Relaxed structures from a DFT study of the reaction Si2H6(g) → SiH3* + SiH3* (dissociative adsorption; SiH3 goes to the In atom and SiH3 to the P atom) at two top atoms that surface each other across a trough (bare In and bare P) on clean InP(110)

They can include metastable forms, forms that only their symmetry keeps from distorting, and reference structures, such as a clean host or a free molecule. Many lattices were held, and may come from another functional. Learned potentials proposed many of the starting structures, and made any amorphous part.

A slab (18 H, 30 In, 30 P and 2 Si atoms), relaxed in r2SCAN+rVV10 with the first 24 atoms held:
80
Lattice="12.4857 0 0 0 11.7716 0 0 0 27.5" pbc="T T F"
H 0 1.01 6
H 4.162 1.01 6
H 8.324 1.01 6
H 0 6.896 6
H 4.162 6.896 6
H 8.324 6.896 6
H 2.081 3.589 6.261
H 6.243 3.589 6.261
H 10.405 3.589 6.261
H 2.081 9.475 6.261
H 6.243 9.475 6.261
H 10.405 9.475 6.261
In 0 0 7.429
In 4.162 0 7.429
In 8.324 0 7.429
P 2.081 4.414 7.429
P 6.243 4.414 7.429
P 10.405 4.414 7.429
In 0 5.886 7.429
In 4.162 5.886 7.429
In 8.324 5.886 7.429
P 2.081 10.3 7.429
P 6.243 10.3 7.429
P 10.405 10.3 7.429
P 0 1.391 9.531
P 4.163 1.391 9.532
P 8.326 1.388 9.534
In 2.081 2.866 9.482
In 6.245 2.864 9.48
In 10.405 2.868 9.484
P 0.003 7.277 9.533
P 4.163 7.276 9.529
P 8.325 7.277 9.531
In 2.084 8.754 9.484
In 6.244 8.751 9.48
In 10.407 8.752 9.483
P 2.083 4.303 11.596
P 6.245 4.301 11.596
P 10.404 4.309 11.597
In 0.004 5.789 11.58
In 4.165 5.785 11.573
In 8.32 5.791 11.579
P 2.085 10.193 11.6
P 6.247 10.184 11.6
P 10.407 10.189 11.597
In 0.002 11.674 11.577
In 4.171 11.674 11.579
In 8.324 11.673 11.584
P 4.163 7.272 13.647
P 0 1.394 13.658
P 4.17 1.396 13.661
P 8.32 1.393 13.669
In 2.086 2.862 13.747
In 10.403 2.865 13.747
P 0.007 7.276 13.671
P 8.327 7.278 13.667
In 10.41 8.749 13.749
In 6.244 2.88 13.761
In 6.241 8.746 13.756
In 2.091 8.751 13.751
In 0.003 5.38 15.327
In 8.322 5.388 15.331
In 0.002 11.281 15.322
In 4.173 11.284 15.326
In 8.329 11.27 15.327
In 4.156 5.436 15.373
P 2.081 4.132 15.966
P 10.404 4.145 15.975
P 6.238 4.157 15.983
P 2.09 10.047 15.97
P 6.245 10.03 15.981
P 10.413 10.03 15.975
H 3.964 7.057 17.024
H 1.672 7.102 17.724
Si 3.063 7.065 18.235
H 4.194 4.12 18.724
H 3.381 8.322 18.955
Si 3.496 5.152 19.526
H 2.222 4.603 20.048
H 4.357 5.54 20.672

A slab (18 H, 30 In, 30 P and 2 Si atoms), relaxed in r2SCAN+rVV10 with the first 24 atoms held:
80
Lattice="12.4857 0 0 0 11.7716 0 0 0 27.5" pbc="T T F"
H 0 1.01 6
H 4.162 1.01 6
H 8.324 1.01 6
H 0 6.896 6
H 4.162 6.896 6
H 8.324 6.896 6
H 2.081 3.589 6.261
H 6.243 3.589 6.261
H 10.405 3.589 6.261
H 2.081 9.475 6.261
H 6.243 9.475 6.261
H 10.405 9.475 6.261
In 0 0 7.429
In 4.162 0 7.429
In 8.324 0 7.429
P 2.081 4.414 7.429
P 6.243 4.414 7.429
P 10.405 4.414 7.429
In 0 5.886 7.429
In 4.162 5.886 7.429
In 8.324 5.886 7.429
P 2.081 10.3 7.429
P 6.243 10.3 7.429
P 10.405 10.3 7.429
P 4.163 1.396 9.525
P 8.322 1.38 9.538
P 12.484 1.399 9.523
In 2.082 2.877 9.49
In 6.247 2.868 9.474
In 10.396 2.87 9.483
P 0.003 7.272 9.538
P 8.322 7.285 9.531
In 2.094 8.728 9.455
In 6.232 8.743 9.476
In 10.409 8.743 9.473
P 4.165 7.252 9.564
In 4.18 11.657 11.548
In 12.476 11.66 11.548
P 2.082 4.323 11.597
P 6.25 4.33 11.563
P 10.386 4.336 11.577
In 8.313 5.828 11.6
In 12.481 5.797 11.601
P 2.084 10.191 11.555
P 6.242 10.157 11.615
P 10.406 10.165 11.602
In 8.322 11.647 11.576
In 4.169 5.803 11.671
P 4.17 1.446 13.578
P 8.31 1.391 13.626
P 0.003 1.476 13.557
In 2.12 8.645 13.599
In 6.25 2.936 13.718
In 10.374 2.9 13.717
P 8.307 7.256 13.734
P 12.482 7.252 13.724
In 2.114 2.955 13.785
P 4.162 7.172 13.827
In 6.192 8.701 13.768
In 10.392 8.721 13.752
In 12.228 11.454 15.226
In 8.29 11.313 15.313
In 4.365 11.431 15.277
In 0.043 5.328 15.394
In 8.291 5.315 15.389
P 2.039 10.37 15.576
P 2.107 4.1 16.013
P 6.236 4.056 15.951
P 10.413 4.109 15.969
In 4.185 5.631 15.959
P 6.247 10.022 16.018
P 10.361 10.039 15.993
H 1.524 7.712 17.039
Si 1.915 9.096 17.414
H 3.245 9.112 18.058
H 0.888 9.657 18.324
Si 4.517 6.524 18.377
H 5.381 7.727 18.511
H 5.207 5.408 19.084
H 3.255 6.787 19.123

A slab (18 H, 30 In, 30 P and 2 Si atoms), relaxed in r2SCAN+rVV10 with the first 24 atoms held:
80
Lattice="12.4857 0 0 0 11.7716 0 0 0 27.5" pbc="T T F"
H 0 1.01 6
H 4.162 1.01 6
H 8.324 1.01 6
H 0 6.896 6
H 4.162 6.896 6
H 8.324 6.896 6
H 2.081 3.589 6.261
H 6.243 3.589 6.261
H 10.405 3.589 6.261
H 2.081 9.475 6.261
H 6.243 9.475 6.261
H 10.405 9.475 6.261
In 0 0 7.429
In 4.162 0 7.429
In 8.324 0 7.429
P 2.081 4.414 7.429
P 6.243 4.414 7.429
P 10.405 4.414 7.429
In 0 5.886 7.429
In 4.162 5.886 7.429
In 8.324 5.886 7.429
P 2.081 10.3 7.429
P 6.243 10.3 7.429
P 10.405 10.3 7.429
P 4.158 1.389 9.533
P 8.323 1.391 9.531
P 12.484 1.39 9.533
In 2.078 2.866 9.483
In 6.24 2.862 9.478
In 10.405 2.867 9.483
P 0 7.275 9.534
P 4.161 7.275 9.531
P 8.324 7.276 9.53
In 6.242 8.749 9.479
In 2.081 8.752 9.481
In 10.406 8.752 9.482
P 2.076 4.296 11.604
P 6.239 4.29 11.599
P 10.405 4.298 11.603
In 4.159 5.775 11.569
In 8.319 5.774 11.566
In 12.484 5.786 11.581
P 2.076 10.192 11.598
P 6.241 10.196 11.592
P 10.405 10.195 11.597
In 4.157 11.676 11.582
In 8.322 11.678 11.579
In 12.484 11.682 11.586
P 4.161 7.27 13.636
P 8.32 7.269 13.633
P 4.16 1.392 13.671
P 8.323 1.391 13.67
P 12.483 1.395 13.679
P 12.482 7.276 13.667
In 2.083 8.743 13.742
In 6.24 8.741 13.726
In 10.396 8.743 13.739
In 2.08 2.875 13.773
In 6.242 2.87 13.769
In 10.4 2.875 13.77
In -0.001 5.395 15.343
In 4.145 11.272 15.325
In 8.338 11.27 15.324
In 12.483 11.262 15.323
In 4.17 5.435 15.367
In 8.317 5.435 15.365
P 2.087 4.167 15.991
P 6.243 4.151 15.978
P 10.398 4.164 15.989
P 2.077 10.016 15.978
P 6.241 10.036 15.953
P 10.405 10.013 15.977
H 4.543 7.232 16.839
H 7.967 7.245 16.83
Si 5.086 7.433 18.224
Si 7.43 7.431 18.219
H 4.534 8.712 18.725
H 7.985 8.705 18.732
H 4.564 6.309 19.044
H 7.954 6.299 19.025

A slab (18 H, 30 In, 30 P and 2 Si atoms), relaxed in r2SCAN+rVV10 with the first 24 atoms held:
80
Lattice="12.4857 0 0 0 11.7716 0 0 0 27.5" pbc="T T F"
H 0 1.01 6
H 4.162 1.01 6
H 8.324 1.01 6
H 0 6.896 6
H 4.162 6.896 6
H 8.324 6.896 6
H 2.081 3.589 6.261
H 6.243 3.589 6.261
H 10.405 3.589 6.261
H 2.081 9.475 6.261
H 6.243 9.475 6.261
H 10.405 9.475 6.261
In 0 0 7.429
In 4.162 0 7.429
In 8.324 0 7.429
P 2.081 4.414 7.429
P 6.243 4.414 7.429
P 10.405 4.414 7.429
In 0 5.886 7.429
In 4.162 5.886 7.429
In 8.324 5.886 7.429
P 2.081 10.3 7.429
P 6.243 10.3 7.429
P 10.405 10.3 7.429
P 4.16 1.39 9.533
P 8.324 1.39 9.532
P 12.483 1.391 9.531
In 2.078 2.865 9.481
In 6.243 2.864 9.479
In 10.404 2.868 9.482
P -0.001 7.276 9.534
P 4.161 7.274 9.529
P 8.324 7.274 9.535
In 6.241 8.749 9.477
In 2.081 8.75 9.48
In 10.404 8.752 9.482
P 2.077 4.296 11.598
P 6.243 4.293 11.6
P 10.403 4.301 11.601
In 0 5.785 11.579
In 4.161 5.774 11.566
In 8.319 5.784 11.581
P 2.079 10.191 11.595
P 6.242 10.191 11.591
P 10.402 10.192 11.597
In 0 11.675 11.577
In 4.161 11.676 11.582
In 8.319 11.679 11.581
P 4.161 7.27 13.628
P 0.002 1.388 13.666
P 4.162 1.395 13.668
P 8.318 1.389 13.673
P 0 7.273 13.666
P 8.322 7.272 13.667
In 2.085 8.744 13.739
In 6.238 8.744 13.732
In 10.404 8.746 13.742
In 2.081 2.872 13.762
In 6.24 2.875 13.77
In 10.404 2.861 13.754
In 0.003 5.386 15.334
In 8.321 5.387 15.337
In 4.161 11.275 15.323
In 8.327 11.264 15.325
In 12.48 11.266 15.321
In 4.159 5.452 15.376
P 10.405 4.145 15.978
P 2.086 4.153 15.979
P 6.234 4.16 15.986
P 2.082 10.029 15.966
P 6.238 10.021 15.963
P 10.405 10.019 15.975
H 4.135 7.205 16.854
H 2.16 7.256 18.223
Si 3.64 7.23 18.277
H 4.208 10.339 18.774
H 4.084 5.951 18.887
H 6.072 8.902 19.395
Si 4.597 9.049 19.389
H 4.102 9.014 20.79

A slab (18 H, 30 In, 30 P and 2 Si atoms), relaxed in r2SCAN+rVV10 with the first 24 atoms held:
80
Lattice="12.4857 0 0 0 11.7716 0 0 0 27.5" pbc="T T F"
H 0 1.01 6
H 4.162 1.01 6
H 8.324 1.01 6
H 0 6.896 6
H 4.162 6.896 6
H 8.324 6.896 6
H 2.081 3.589 6.261
H 6.243 3.589 6.261
H 10.405 3.589 6.261
H 2.081 9.475 6.261
H 6.243 9.475 6.261
H 10.405 9.475 6.261
In 0 0 7.429
In 4.162 0 7.429
In 8.324 0 7.429
P 2.081 4.414 7.429
P 6.243 4.414 7.429
P 10.405 4.414 7.429
In 0 5.886 7.429
In 4.162 5.886 7.429
In 8.324 5.886 7.429
P 2.081 10.3 7.429
P 6.243 10.3 7.429
P 10.405 10.3 7.429
P 4.158 1.389 9.533
P 8.321 1.39 9.532
P 12.483 1.39 9.533
In 2.077 2.865 9.48
In 6.24 2.864 9.479
In 10.401 2.866 9.482
P -0.001 7.277 9.534
P 4.162 7.274 9.53
P 8.322 7.274 9.534
In 2.082 8.749 9.478
In 6.241 8.749 9.479
In 10.403 8.751 9.482
P 2.072 4.3 11.597
P 6.237 4.297 11.598
P 10.396 4.302 11.599
In 4.155 5.78 11.572
In 8.313 5.786 11.581
In 12.478 5.787 11.58
P 2.075 10.191 11.592
P 6.239 10.188 11.594
P 10.395 10.19 11.598
In 4.16 11.673 11.579
In 8.314 11.678 11.58
In 12.476 11.672 11.577
P 4.152 7.275 13.638
P 4.161 1.394 13.663
P 8.31 1.389 13.673
P 12.476 1.387 13.663
In 2.075 2.859 13.748
P 8.314 7.276 13.669
P 12.478 7.276 13.667
In 2.075 8.75 13.741
In 6.229 8.749 13.745
In 10.395 8.748 13.75
In 6.234 2.88 13.766
In 10.393 2.861 13.753
In 8.318 5.39 15.335
In 12.484 5.381 15.324
In 4.162 11.277 15.322
In 8.316 11.264 15.329
In 12.475 11.27 15.324
In 4.151 5.442 15.367
P 2.078 4.135 15.961
P 10.399 4.146 15.979
P 6.231 4.161 15.988
P 2.078 10.036 15.965
P 6.232 10.021 15.978
P 10.398 10.025 15.981
H 4.023 7.089 16.991
H 1.771 7.05 17.818
Si 3.187 7.102 18.249
H 4.108 4.086 18.756
H 3.474 8.395 18.916
Si 3.796 5.276 19.582
H 4.986 5.652 20.386
H 2.678 4.963 20.504
